Relaxed structures: amorphous SiO2/HfO2 with an oxide layer of 75% Ho and 25% W

Each slab has the added oxide between SiO2 below and HfO2 above. Learned potentials melted, quenched and relaxed it. DFT then relaxed only its middle, for up to 12 steps.

A slab (Hf24Ho6O111Si24W2), relaxed in r2SCAN:
167
Lattice="10.5 0 0 0 10.5 0 0 0 29" pbc="T T F"
O 6.418 1.572 5.068
O 6.151 4.342 5.094
O 4.098 6.416 5.069
O 1.29 6.825 5.113
O 8.534 3.008 5.241
O 9.166 7.465 5.213
O 7.341 9.453 5.375
O 0.769 2.7 5.64
Si 6.956 3.012 5.637
O 6.619 6.899 5.645
O 4.811 10.078 5.633
O 10.021 4.987 5.703
Si 5.498 5.743 5.701
Si 6.309 0.128 5.827
Si 10.364 6.546 5.843
Si 2.75 7.057 5.808
Si 7.791 7.989 5.928
Si 9.867 3.431 6.048
O 2.774 8.665 6.039
O 2.642 0.963 6.098
Si 3.431 10.082 6.462
Si 2.055 2.389 6.596
O 3.116 3.634 6.617
O 5.06 5.32 7.208
O 2.64 6.227 7.202
O 6.863 2.955 7.271
O 6.517 0.387 7.412
O 10.346 6.828 7.454
O 8.091 8.083 7.536
O 9.66 3.035 7.623
Si 3.524 4.917 7.561
O 3.594 10.123 8.068
O 1.585 2.335 8.154
Si 6.589 1.735 8.298
Si 9.029 7.041 8.375
O 8.13 5.674 8.549
O 5.1 2.131 8.835
Si 0.192 2.713 8.872
O 3.564 4.393 9.111
O 4.943 8.414 9.352
Si 3.688 9.489 9.542
O 10.113 1.362 9.589
O 7.517 1.495 9.6
Si 4.752 3.431 9.722
O 6.084 4.321 9.795
O 9.387 7.819 9.771
Si 7.276 5.369 9.904
O 0.448 3.795 9.999
O 2.472 8.583 10.217
Si 8.822 1.244 10.528
O 6.699 6.767 10.495
O 3.96 0.214 10.574
Si 5.452 7.751 10.767
O 8.388 4.805 10.88
Si 9.307 8.648 11.118
O 8.89 10.168 11.05
O 4.307 2.878 11.175
O 1.531 6.26 11.384
O 4.174 6.977 11.426
Si 2.608 7.475 11.442
O 5.998 9.009 11.638
Si 3.762 1.383 11.703
O 8.835 2.323 11.744
Ho 1.528 3.874 11.833
O 2.258 1.772 12.095
Si 8.695 3.923 12.182
O 9.766 7.915 12.405
O 10.072 4.543 12.787
O 4.866 0.817 12.872
O 2.201 8.048 12.925
O 7.358 4.119 13.084
Si 5.753 9.785 13.057
Hf 0.631 6.575 13.373
O 1.949 5.159 13.685
O 7.175 10.014 13.709
O 4.661 8.929 13.886
Si 6.736 3.676 14.521
O 0.01 1.678 14.605
O 2.85 2.605 14.632
O 6.965 2.107 14.71
O 5.166 3.859 14.925
Hf 3.162 8.502 15.025
O 2.483 0.016 15.103
Ho 4.816 1.542 15.095
O 9.266 6.651 15.056
O 1.27 7.488 15.142
W 1.524 1.603 15.404
Ho 7.951 0.342 15.505
Ho 2.999 4.696 15.494
O 7.603 4.516 15.595
O 3.832 6.739 15.69
O 6.407 7.028 15.901
O 10.1 9.884 16.015
O 5.864 10.465 15.957
O 1.05 3.631 16.158
W 7.943 6.226 16.256
Hf 10.373 8.039 16.461
O 1.509 1.233 17.214
O 3.689 8.796 17.197
O 8.538 7.66 17.325
Hf 4.855 7.027 17.477
O 4.069 2.003 17.556
O 3.938 5.008 17.618
O 9.008 5.166 17.566
O 6.633 2.034 17.673
O 8.231 10.253 17.692
O 9.524 2.069 17.834
Hf 0.11 3.906 17.906
Hf 10.365 0.202 18.047
O 6.465 5.54 17.985
Ho 5.407 10.484 18.011
O 1.191 5.701 18.14
O 0.62 8.693 18.134
Hf 5.427 3.554 18.207
O 6.111 8.336 18.474
Hf 2.719 1.727 19.197
Hf 7.915 1.743 19.249
O 1.568 3.392 19.19
Ho 2.509 8.919 19.205
Hf 7.859 8.94 19.25
Hf 2.695 5.168 19.265
Hf 8.011 5.251 19.378
O 1.355 0.31 19.471
O 3.754 6.97 19.456
O 3.925 0.104 19.691
O 6.734 0.164 19.73
O 6.784 3.556 19.669
O 9.3 0.072 19.824
O 4.062 3.528 19.755
O 9.347 3.756 19.752
O 8.784 7.091 19.82
O 2.795 1.842 21.42
O 8.044 1.842 21.423
O 2.795 5.344 21.421
O 8.044 5.343 21.423
O 2.795 8.842 21.42
O 8.045 8.84 21.422
O 0.072 1.839 21.623
O 5.324 1.841 21.618
O 0.072 5.339 21.621
O 5.324 5.34 21.617
O 0.073 8.839 21.62
O 5.323 8.841 21.617
Hf 4.212 0.092 21.905
Hf 9.462 0.087 21.907
Hf 4.212 3.592 21.904
Hf 9.46 3.588 21.909
Hf 4.211 7.091 21.903
Hf 9.46 7.088 21.908
Hf 1.548 1.838 23.008
Hf 6.797 1.84 23.008
Hf 1.548 5.338 23.008
Hf 6.798 5.34 23.008
Hf 1.549 8.837 23.007
Hf 6.796 8.84 23.007
O 0.403 0.087 23.433
O 2.845 0.09 23.377
O 5.652 0.091 23.43
O 8.094 0.089 23.38
O 0.403 3.589 23.436
O 2.843 3.591 23.376
O 5.652 3.592 23.431
O 8.093 3.592 23.381
O 0.404 7.088 23.433
O 2.844 7.091 23.379
O 5.653 7.091 23.429
O 8.094 7.091 23.382

A slab (Hf24Ho6O111Si24W2), relaxed in r2SCAN:
167
Lattice="10.5 0 0 0 10.5 0 0 0 30" pbc="T T F"
O 5.259 4.156 5.527
O 2.559 4.74 5.457
O 4.433 6.752 5.471
O 10.474 4.151 5.794
Si 4.066 5.213 5.905
O 2.59 8.597 5.904
O 5.955 1.586 6.012
O 5.133 9.379 5.967
O 7.864 3.404 6.205
O 10.284 9.016 6.182
Si 4.122 8.143 6.31
Si 6.244 3.152 6.391
Si 1.242 4.993 6.409
O 0.971 6.608 6.44
O 7.634 10.082 6.468
Si 6.064 0.06 6.625
Si 1.165 8.214 6.612
Si 9.262 3.897 6.869
Si 8.955 9.348 7.108
O 3.843 5.244 7.504
O 9.126 5.378 7.511
O 8.441 7.936 7.681
O 5.896 3.523 7.937
O 4.256 7.725 7.908
O 1.379 4.453 7.961
O 5.434 0.229 8.125
O 9.848 2.943 8.084
O 1.408 8.662 8.145
O 6.817 6.023 8.285
O 9.446 10.3 8.322
Si 8.358 6.497 8.361
Si 3.867 6.323 8.698
Si 6.134 4.733 8.999
Si 0.545 3.571 9.058
O 2.476 6.612 9.436
Si 1.873 8.107 9.586
Si 5.854 0.043 9.668
O 7.402 0.345 9.743
O 4.87 5.633 9.699
Si 8.957 0.021 9.893
O 1.595 2.647 9.878
O 8.707 6.377 9.907
O 0.116 4.742 10.069
O 3.025 9.086 10.157
O 5.616 9.042 10.274
O 6.689 4.319 10.434
O 4.99 1.023 10.634
O 9.576 1.367 10.614
O 0.772 8.009 10.733
Si 9.405 5.305 10.948
O 9.088 9.211 10.898
Si 4.275 8.69 11.104
Si 2.367 2.957 11.296
O 3.639 3.887 11.345
O 8.951 3.941 11.691
Si 9.973 8.057 11.68
Si 9.007 2.318 11.84
O 2.769 1.489 11.944
O 4.238 7.304 11.86
O 7.453 1.89 12.019
Ho 5.179 5.167 11.966
Si 4.246 0.876 12.061
O 9.623 6.477 12.051
O 1.248 3.516 12.35
O 4.116 9.763 12.389
O 9.88 2.014 13.182
O 10.215 8.501 13.225
O 5.125 1.443 13.305
Si 6.612 2.269 13.34
O 5.972 3.751 13.533
O 1.817 6.725 13.832
W 0.934 2.772 14.047
Ho 3.537 8.146 14.02
O 4.894 6.411 14.176
Si 0.623 7.746 14.366
O 2.629 3.512 14.547
O 7.406 1.783 14.623
O 1.45 1.165 14.663
O 1.579 8.965 14.847
O 0.186 3.946 15.135
Ho 4.644 2.94 15.353
O 0.05 6.872 15.609
O 3.65 9.936 15.582
Ho 1.877 5.389 15.652
Si 4.881 6.262 15.793
O 6.225 9.769 15.818
Ho 8.167 0.416 16.063
O 4.269 4.807 16.186
O 3.494 7.169 16.199
O 9.891 9.482 16.209
Hf 1.13 10.402 16.251
O 10.128 1.486 16.536
O 6.223 6.815 16.455
O 3.487 1.599 16.715
O 6.077 1.6 16.748
W 4.889 10.483 16.743
Ho 9.915 7.735 17.564
O 1.517 8.782 17.823
O 4.755 8.951 17.934
O 1.613 5.982 17.978
O 7.982 8.811 17.98
O 1.419 0.746 18.255
O 8.195 0.848 18.289
O 8.288 6.217 18.268
Hf 3.043 7.421 18.314
Hf 10.066 1.995 18.41
O 4.807 3.31 18.409
Hf 6.615 7.337 18.357
O 4.759 6.316 18.525
O 4.821 0.791 18.622
O 1.131 3.289 18.593
Hf 3.054 2.158 18.721
O 8.561 3.329 18.662
Hf 6.568 2.186 18.767
O 10.042 8.845 19.666
Hf 8.26 9.892 19.746
Hf 4.806 4.785 19.842
Hf 1.444 4.934 19.778
Hf 8.233 4.958 19.817
Hf 1.276 9.893 19.775
O 3.039 8.784 19.927
O 6.489 8.791 20.001
Hf 4.785 9.83 19.972
O 3.067 3.671 20.123
O 6.551 3.69 20.12
O 10.087 0.885 20.209
O 2.994 0.855 20.321
O 6.607 0.863 20.333
O 10.108 5.688 20.268
O 2.963 6.208 20.255
O 6.588 6.169 20.259
O 1.306 4.937 21.955
O 4.808 4.938 21.956
O 8.309 4.937 21.954
O 1.308 10.186 21.957
O 4.806 10.187 21.957
O 8.309 10.186 21.957
O 1.308 2.212 22.149
O 8.305 2.212 22.149
O 1.307 7.464 22.147
O 8.307 7.463 22.149
O 4.808 2.212 22.151
O 4.808 7.463 22.15
Hf 3.057 1.097 22.44
Hf 6.556 1.098 22.44
Hf 10.056 1.097 22.439
Hf 3.057 6.348 22.438
Hf 6.557 6.348 22.438
Hf 10.056 6.347 22.437
Hf 1.308 3.683 23.538
Hf 4.808 3.684 23.538
Hf 8.307 3.684 23.538
Hf 1.307 8.933 23.539
Hf 4.808 8.934 23.54
Hf 8.308 8.933 23.54
O 3.056 4.978 23.912
O 6.559 4.977 23.911
O 10.056 4.978 23.912
O 3.057 10.227 23.915
O 6.557 10.226 23.914
O 10.058 10.228 23.914
O 3.057 2.536 23.964
O 6.557 2.535 23.967
O 10.056 2.536 23.961
O 3.056 7.786 23.964
O 6.558 7.785 23.965
O 10.058 7.785 23.963

A slab (Hf24Ho6O111Si24W2), relaxed in r2SCAN:
167
Lattice="10.5 0 0 0 10.5 0 0 0 29" pbc="T T F"
O 8.712 0.802 5.021
O 0.924 1.578 5.135
O 3.571 0.845 5.188
O 3.072 6.178 5.176
O 9.361 3.34 5.263
O 2.744 3.464 5.276
O 6.132 10.405 5.419
O 8.337 8.736 5.462
Si 9.87 1.815 5.6
O 0.664 5.128 5.584
O 4.128 8.732 5.646
Si 2.43 1.911 5.705
O 8.807 6.131 5.672
Si 2.249 4.91 5.825
Si 7.721 10.218 5.764
Si 4.583 10.281 5.946
Si 9.651 4.77 6.006
Si 3.612 7.319 6.233
Si 8.448 7.494 6.502
O 4.711 6.505 7.111
O 9.931 1.533 7.204
O 7.008 7.413 7.196
O 2.352 7.602 7.242
O 2.51 1.845 7.332
O 2.392 4.998 7.45
O 7.852 10.403 7.377
O 4.439 0.126 7.548
O 9.295 4.494 7.579
O 9.434 7.773 7.78
O 7.606 2.42 7.873
O 6.715 4.896 7.961
Si 6.062 6.389 7.971
Si 8.604 1.15 8.057
Si 7.96 3.932 8.331
Si 2.115 6.365 8.281
Si 3.667 1.329 8.35
O 4.771 2.489 8.726
O 0.686 6.351 8.959
Si 9.866 7.215 9.242
O 3.148 6.308 9.54
O 5.691 6.908 9.483
O 2.987 0.896 9.722
O 8.681 0.876 9.659
O 8.321 3.805 9.9
O 8.748 6.267 9.886
Si 5.101 2.97 10.226
O 5.204 4.577 10.216
Si 4.551 6.04 10.261
O 10.172 8.274 10.415
O 6.377 2.061 10.605
Si 7.62 1.091 10.871
Si 8.627 5.027 10.933
O 1.687 9.658 10.876
O 4.38 9.649 10.996
Si 2.978 0.05 11.091
O 3.998 2.743 11.343
O 7.039 10.097 11.306
Si 0.701 8.635 11.611
O 9.971 4.667 11.78
O 7.402 5.302 11.889
O 4.289 6.43 11.851
O 1.73 7.402 12.035
O 8.332 1.692 12.168
W 5.672 9.346 12.331
O 2.855 0.759 12.544
Si 3.165 7.284 12.731
O 1.746 3.902 12.929
O 6.395 7.848 12.927
O 10.488 9.206 12.91
Hf 3.224 2.669 13.106
Si 0.177 4.178 13.166
O 3.903 8.62 13.267
Ho 6.278 5.5 13.544
O 5.622 0.055 13.587
Si 8.498 2.291 13.652
O 10.095 2.681 13.652
O 4.812 3.787 13.881
O 7.722 3.643 14.11
O 2.955 6.37 14.092
O 10.373 5.155 14.399
O 8.225 1.048 14.685
Ho 9.869 10.068 14.691
O 3.329 1.958 15.117
Ho 4.209 10.328 15.316
O 7.389 6.331 15.392
O 8.618 8.712 15.69
Hf 4.852 3.153 15.774
Ho 8.922 4.548 15.773
O 4.805 5.663 15.761
O 5.736 1.411 15.896
W 3.28 6.665 15.881
O 3.029 8.395 15.875
Si 7.325 7.848 16.006
O 5.92 8.738 15.986
O 9.353 2.475 16.44
O 0.778 10.229 16.35
O 6.833 3.678 16.668
O 1.932 5.781 16.659
Hf 7.543 1.693 16.773
O 4.346 3.913 17.626
O 4.144 10.337 17.627
O 7.168 7.489 17.668
Ho 0.438 1.78 17.797
Ho 5.958 5.449 17.789
O 4.403 7.164 17.774
O 9.365 0.191 17.928
O 10.148 4.22 17.923
O 9.804 7.284 17.876
O 6.836 0.139 17.973
Hf 0.353 9.173 17.995
Hf 5.704 9.038 18.129
Hf 0.699 5.876 18.373
O 2.379 2.29 18.71
O 1.73 7.735 18.668
O 7.68 2.254 18.896
O 1.474 10.448 19.003
O 7.597 5.395 19.213
Hf 3.332 0.477 19.329
Hf 3.576 3.689 19.423
Hf 8.447 7.307 19.435
Hf 8.233 0.209 19.518
Hf 8.837 3.767 19.475
O 2.259 5.312 19.484
Hf 3.402 7.097 19.521
O 7.142 8.908 19.741
O 10.009 2.092 19.928
O 4.779 5.513 19.875
O 4.376 8.999 19.851
O 9.727 9.03 19.878
O 4.616 2.005 19.981
O 9.982 5.696 20.014
O 3.463 0.292 21.59
O 8.716 0.286 21.588
O 3.464 3.779 21.581
O 8.719 3.798 21.58
O 3.469 7.269 21.586
O 8.721 7.297 21.579
O 0.742 0.288 21.794
O 5.988 0.289 21.784
O 0.741 3.791 21.782
O 5.993 3.788 21.768
O 0.748 7.291 21.779
O 5.995 7.285 21.77
Hf 4.872 2.04 22.07
Hf 10.129 2.041 22.073
Hf 4.873 5.535 22.064
Hf 10.129 5.543 22.066
Hf 4.88 9.034 22.068
Hf 10.129 9.038 22.077
Hf 2.213 0.286 23.178
Hf 7.46 0.29 23.169
Hf 2.213 3.787 23.169
Hf 7.457 3.793 23.16
Hf 2.212 7.282 23.171
Hf 7.463 7.288 23.161
O 3.503 2.039 23.546
O 8.749 2.047 23.535
O 3.502 5.526 23.541
O 8.749 5.547 23.531
O 3.504 9.03 23.535
O 8.752 9.039 23.544
O 1.062 2.041 23.603
O 6.31 2.046 23.593
O 1.059 5.541 23.598
O 6.308 5.539 23.59
O 1.064 9.033 23.608
O 6.313 9.036 23.592

A slab (Hf24Ho6O111Si24W2), relaxed in r2SCAN:
167
Lattice="10.5 0 0 0 10.5 0 0 0 30" pbc="T T F"
O 4.519 5.859 5.378
O 6.736 7.377 5.517
O 4.384 8.617 5.48
O 4.951 3.143 5.713
O 5.227 0.574 5.915
O 8.844 5.83 5.856
Si 5.155 7.275 5.901
O 8.979 3.137 6.055
O 2.621 10.382 6.167
O 0.638 4.596 6.312
Si 4.517 4.554 6.369
Si 4.161 9.939 6.387
Si 8.043 7.101 6.452
O 9.036 8.365 6.514
O 8.569 0.456 6.561
O 1.422 2.11 6.622
Si 9.541 4.578 6.571
Si 5.426 1.963 6.73
Si 8.461 1.982 7.076
O 3.075 4.313 7.063
Si 1.598 0.597 7.203
Si 1.624 3.633 7.177
O 6.899 2.22 7.296
Si 9.264 9.726 7.351
O 0.322 10.137 7.395
O 5.689 4.797 7.476
O 5.017 7.252 7.528
O 7.51 6.721 7.95
O 4.37 9.854 8.026
O 4.508 1.939 8.084
O 9.303 4.631 8.205
Si 6.006 6.187 8.249
O 9.339 2.092 8.458
O 2.257 0.732 8.681
O 1.1 3.578 8.73
O 8.564 9.489 8.818
Si 3.866 0.668 8.867
Si 10.008 3.449 9.09
O 5.737 6.169 9.863
O 7.729 7.621 10.294
Si 8.739 8.869 10.337
O 4.197 0.489 10.416
O 9.871 3.612 10.628
O 10.315 8.634 10.633
O 5.078 8.58 10.683
Si 6.19 7.418 10.813
O 2.49 8.995 11.116
Si 3.995 9.632 11.325
Si 1.039 8.609 11.738
O 8.105 9.494 11.815
Si 9.88 3.217 12.181
O 1.128 7.063 12.279
O 6.452 7.374 12.435
O 0.368 1.938 12.48
O 8.391 2.757 12.492
O 4.268 10.1 12.823
O 10.489 4.596 12.85
O 0.691 9.752 12.851
Si 7.601 8.393 12.989
Si 1.025 5.773 13.268
Si 0.202 0.685 13.529
Ho 7.378 1.292 13.537
O 8.803 7.462 13.53
O 2.459 5.13 13.679
O 9.217 0.578 14.101
O 7.037 9.341 14.2
Ho 3.289 0.24 14.638
O 1.251 0.944 14.743
O 7.121 3.093 14.733
O 0.394 6.38 14.669
O 3.961 2.968 14.894
Si 9.312 6.681 14.868
O 2.575 8.691 15.042
O 5.485 0.467 15.399
W 2.956 4.369 15.399
O 8.348 5.538 15.441
O 5.128 8.22 15.583
Si 6.154 9.505 15.605
O 1.391 3.693 15.69
O 3.383 6.239 15.857
Si 3.597 7.831 15.989
O 9.334 7.732 16.111
W 7.812 3.58 16.296
O 9.509 3.121 16.543
Ho 0.843 8.506 16.566
O 3.026 0.847 16.854
Ho 0.937 1.666 16.921
Ho 4.783 2.13 17.024
O 6.944 9.291 16.978
O 6.989 2.27 17.176
O 3.477 4.053 17.199
O 6.793 4.88 17.249
Ho 7.641 7.072 17.244
O 10.425 10.26 17.163
O 3.08 8.405 17.432
O 5.069 0.596 18.704
O 0.787 8.17 18.714
O 1.165 2.981 18.825
O 1.482 5.583 18.941
O 8.566 5.868 18.863
O 8.377 8.446 18.91
O 8.46 0.538 18.992
O 5.05 3.241 19.012
O 4.993 5.79 18.998
O 5.141 8.579 19.016
Hf 3.397 9.876 18.958
O 1.517 0.308 19.055
O 8.485 3.386 19.146
Hf 3.298 4.653 19.244
Hf 6.78 9.863 19.201
Hf 10.147 9.882 19.216
Hf 10.235 4.533 19.383
Hf 6.724 4.593 19.357
Hf 1.424 7.185 20.39
Hf 1.505 1.842 20.502
Hf 5.008 1.918 20.54
Hf 8.467 1.916 20.525
Hf 4.966 7.233 20.474
Hf 8.525 7.222 20.537
O 3.339 0.813 20.601
O 3.094 8.643 20.648
O 6.686 0.805 20.715
O 10.226 0.837 20.739
O 3.207 6.129 20.698
O 6.772 6.106 20.711
O 10.233 6.031 20.777
O 3.157 3.37 20.858
O 6.797 8.647 20.939
O 10.179 8.611 20.945
O 6.691 3.346 20.998
O 10.284 3.353 20.997
O 1.472 2.232 22.62
O 4.964 2.23 22.621
O 8.459 2.23 22.622
O 1.468 7.489 22.595
O 4.962 7.484 22.599
O 8.46 7.485 22.596
O 1.469 4.759 22.805
O 4.964 4.757 22.815
O 8.465 4.756 22.81
O 1.471 10.016 22.793
O 4.973 10.014 22.796
O 8.469 10.014 22.794
Hf 3.216 3.641 23.107
Hf 6.714 3.643 23.108
Hf 10.217 3.644 23.102
Hf 3.22 8.896 23.075
Hf 6.719 8.896 23.077
Hf 10.219 8.899 23.073
Hf 1.472 0.975 24.197
Hf 4.971 0.975 24.2
Hf 8.469 0.974 24.199
Hf 1.468 6.237 24.184
Hf 4.964 6.237 24.191
Hf 8.466 6.237 24.186
O 10.216 7.529 24.545
O 3.218 2.269 24.581
O 6.713 2.271 24.582
O 10.218 2.27 24.572
O 3.213 5.087 24.627
O 6.716 5.089 24.625
O 10.218 5.089 24.62
O 3.214 7.529 24.552
O 6.713 7.529 24.554
O 3.222 10.325 24.611
O 6.723 10.326 24.616
O 10.22 10.326 24.611

A slab (Hf24Ho6O111Si24W2), relaxed in r2SCAN:
167
Lattice="10.5 0 0 0 10.5 0 0 0 30" pbc="T T F"
O 7.79 6.24 5.484
O 4.939 6.402 5.536
O 10.41 6.859 5.474
O 6.233 4.165 5.709
O 9.533 4.225 5.815
O 0.733 9.463 5.846
O 2.525 7.428 5.859
O 2.498 0.951 6.024
Si 6.339 5.727 6.04
O 10.414 1.648 6.131
O 7.831 2.153 6.106
Si 9.263 5.832 6.067
Si 0.988 7.881 6.195
O 5.089 1.95 6.268
Si 1.001 0.464 6.472
Si 9.294 2.764 6.54
Si 6.422 2.822 6.577
Si 3.802 6.824 6.651
Si 3.625 1.691 6.936
O 2.949 3.075 7.423
O 6.349 5.993 7.646
O 4.55 7.909 7.616
O 3.467 5.588 7.685
O 9.305 6.053 7.691
O 0.857 7.606 7.797
O 1.061 4.887 8.034
O 0.977 0.293 8.078
O 7.126 8.416 8.121
O 3.947 0.714 8.169
O 9.174 3.035 8.164
O 6.599 3.22 8.164
Si 2.572 4.368 8.297
Si 0.24 6.236 8.427
Si 5.906 7.375 8.351
O 9.079 9.995 8.81
O 6.504 0.295 8.914
Si 7.905 3.385 9.141
Si 7.565 9.588 9.14
Si 0.037 10.385 9.329
Si 5.008 0.675 9.453
O 2.876 4.143 9.871
O 5.503 7.023 9.855
O 7.92 4.782 9.952
O 10.413 6.405 9.967
O 0.703 9.131 10.099
O 7.859 2.224 10.278
O 5.251 2.018 10.399
O 4.436 10.016 10.441
O 10.429 1.048 10.503
O 7.592 9.099 10.671
Si 6.619 2.168 11.357
Si 2.905 4.702 11.387
Si 5.411 6.7 11.407
Si 0.065 6.164 11.534
Si 7.771 4.931 11.569
O 4.21 5.619 11.631
O 2.75 8.363 11.56
Si 1.214 8.818 11.587
O 1.48 5.406 11.691
Si 4.086 9.259 11.826
O 6.829 6.178 11.97
Si 0.001 0.857 12.103
O 6.944 3.627 12.123
O 9.289 5.316 12.107
O 0.264 7.637 12.223
O 5.244 8.132 12.176
O 6.615 0.992 12.405
O 1.157 10.231 12.406
O 2.848 3.475 12.491
Ho 7.416 9.58 12.691
O 0.435 2.265 12.872
O 9.287 0.334 13.025
O 4.026 10.165 13.122
Si 1.636 3.172 13.522
O 2.904 6.659 13.888
O 1.049 4.549 14.213
O 7.687 8.509 14.599
O 2.075 2.261 14.799
Ho 3.534 0.58 14.917
O 5.175 2.155 14.882
Ho 10.17 0.912 15.132
W 1.818 6.083 15.055
O 0.34 7.134 15.307
O 8.121 2.004 15.431
O 1.546 10.058 15.358
W 6.529 2.697 15.892
O 6.502 4.464 16.165
O 2.563 4.914 16.325
O 2.587 7.37 16.483
Hf 7.812 8.663 16.468
O 9.603 9.667 16.481
Hf 0.962 8.679 16.57
O 6.363 9.986 16.701
O 0.147 1.8 17.043
Ho 1.997 2.858 17.031
O 3.248 1.056 17.066
O 6.097 2.095 17.504
O 8.173 6.924 17.752
Hf 2.849 6.099 18.126
O 0.733 7.215 18.247
Ho 6.3 5.424 18.255
O 4.658 6.894 18.276
O 4.146 4.365 18.38
O 1.222 9.751 18.429
O 8.281 4.363 18.523
O 0.961 4.615 18.459
Hf 6.234 0.238 18.57
Ho 9.692 0.509 18.633
O 4.509 9.482 18.63
O 7.983 9.498 18.567
Hf 9.712 5.846 18.724
Hf 3.044 0.349 18.905
O 7.72 1.435 19.314
O 2.304 2.228 19.276
O 4.725 1.362 19.634
O 2.734 7.19 19.937
O 10.028 2.129 20.027
Hf 4.356 3.272 20.025
Hf 4.663 8.069 20.023
Hf 8.195 3.149 20.094
O 6.447 7.006 20.068
Hf 0.998 8.395 20.061
Hf 0.985 3.472 20.155
O 9.678 7.155 20.226
Hf 7.975 8.309 20.158
O 6.229 4.076 20.326
O 6.269 9.588 20.547
O 9.84 9.681 20.532
O 9.768 4.613 20.577
O 2.64 9.711 20.613
O 2.769 4.404 20.672
O 1.013 3.25 22.225
O 4.511 3.248 22.225
O 8.012 3.249 22.227
O 1.01 8.499 22.227
O 4.513 8.499 22.229
O 8.012 8.499 22.229
O 1.013 0.524 22.421
O 4.515 0.524 22.421
O 8.012 0.523 22.426
O 1.016 5.775 22.419
O 4.512 5.774 22.422
O 8.013 5.772 22.425
Hf 2.763 4.66 22.71
Hf 6.261 4.661 22.71
Hf 9.764 4.66 22.709
Hf 2.763 9.911 22.71
Hf 6.263 9.91 22.715
Hf 9.763 9.91 22.713
Hf 1.014 1.997 23.808
Hf 4.514 1.995 23.809
Hf 8.013 1.995 23.81
Hf 1.014 7.244 23.809
Hf 4.512 7.245 23.811
Hf 8.014 7.245 23.811
O 2.764 0.848 24.235
O 6.262 0.848 24.24
O 9.764 0.847 24.236
O 2.763 3.288 24.182
O 6.259 3.287 24.181
O 9.764 3.287 24.18
O 2.764 6.097 24.238
O 6.261 6.098 24.235
O 9.766 6.095 24.234
O 2.759 8.538 24.18
O 6.262 8.537 24.186
O 9.763 8.535 24.183
